Relaxed surfaces of Zr4AsC3 (P63/mmc)

Miller indices refer to the conventional cell with roughly a = 3.4 Å, c = 23.4 Å. A slab's termination, or an adsorbate's site, needn't be the most stable one. Unless it was free, the lattice is the bulk crystal's, which may come from another functional.

A (0001) slab with As2 beyond the crystal's formula (As6C12Zr16), relaxed in r2SCAN:
34
Lattice="3.4123 0 0 0 5.9103 0 0 0 38.3893" pbc="T T F"
As 1.706 0.225 7.205
As 0 4.262 7.254
Zr 1.706 3.019 9.402
Zr 0 0.031 9.508
C 0 2.028 10.562
C 1.706 4.914 10.625
Zr 0 3.958 12.048
Zr 1.706 1.022 12.061
C 0 0.032 13.351
C 1.706 2.976 13.356
Zr 0 1.998 14.655
Zr 1.706 4.951 14.651
C 1.706 1.012 16.1
C 0 3.967 16.097
Zr 0 0.027 17.271
Zr 1.706 2.982 17.271
As 0 1.997 19.195
As 1.706 4.953 19.195
Zr 0 0.027 21.118
Zr 1.706 2.982 21.118
C 1.706 1.012 22.289
C 0 3.967 22.292
Zr 0 1.998 23.734
Zr 1.706 4.951 23.738
C 0 0.032 25.038
C 1.706 2.976 25.033
Zr 1.706 1.022 26.328
Zr 0 3.958 26.341
C 0 2.028 27.827
C 1.706 4.914 27.765
Zr 0 0.031 28.881
Zr 1.706 3.019 28.987
As 0 4.262 31.135
As 1.706 0.225 31.185

A (0001) slab with CZr2 beyond the crystal's formula (As2C7Zr10), relaxed in r2SCAN:
19
Lattice="3.4123 0 0 -1.7062 2.9552 0 0 0 40.9971" pbc="T T F"
Zr 0 1.97 7.621
C 0 0 8.713
Zr 1.706 0.985 10.156
C 0 1.97 11.538
Zr 0 0 12.724
As 1.706 0.985 14.656
Zr 0 0 16.57
C 0 1.97 17.755
Zr 1.706 0.985 19.192
C 0 0 20.499
Zr 0 1.97 21.805
C 1.706 0.985 23.242
Zr 0 0 24.427
As 0 1.97 26.341
Zr 0 0 28.273
C 1.706 0.985 29.459
Zr 0 1.97 30.841
C 0 0 32.285
Zr 1.706 0.985 33.376

A (0001) slab with C3Zr4 beyond the crystal's formula (As2C9Zr12), relaxed in r2SCAN:
23
Lattice="3.4123 0 0 -1.7062 2.9552 0 0 0 46.2303" pbc="T T F"
Zr 0 0 7.572
C 0 1.97 8.64
Zr 1.706 0.985 10.141
C 0 0 11.436
Zr 0 1.97 12.73
C 1.706 0.985 14.18
Zr 0 0 15.346
As 0 1.97 17.273
Zr 0 0 19.191
C 1.706 0.985 20.37
Zr 0 1.97 21.81
C 0 0 23.115
Zr 1.706 0.985 24.42
C 0 1.97 25.86
Zr 0 0 27.039
As 1.706 0.985 28.957
Zr 0 0 30.884
C 0 1.97 32.05
Zr 1.706 0.985 33.5
C 0 0 34.795
Zr 0 1.97 36.09
C 1.706 0.985 37.59
Zr 0 0 38.659

A (0001) slab with AsC2Zr4 beyond the crystal's formula (As3C8Zr12), relaxed in r2SCAN:
23
Lattice="3.4123 0 0 -1.7062 2.9552 0 0 0 47.4761" pbc="T T F"
Zr 0 1.97 7.65
C 1.706 0.985 8.834
Zr 0 0 10.131
As 0 1.97 12.047
Zr 0 0 13.969
C 1.706 0.985 15.15
Zr 0 1.97 16.59
C 0 0 17.894
Zr 1.706 0.985 19.2
C 0 1.97 20.639
Zr 0 0 21.816
As 1.706 0.985 23.738
Zr 0 0 25.66
C 0 1.97 26.837
Zr 1.706 0.985 28.276
C 0 0 29.582
Zr 0 1.97 30.887
C 1.706 0.985 32.326
Zr 0 0 33.507
As 0 1.97 35.429
Zr 0 0 37.345
C 1.706 0.985 38.642
Zr 0 1.97 39.826
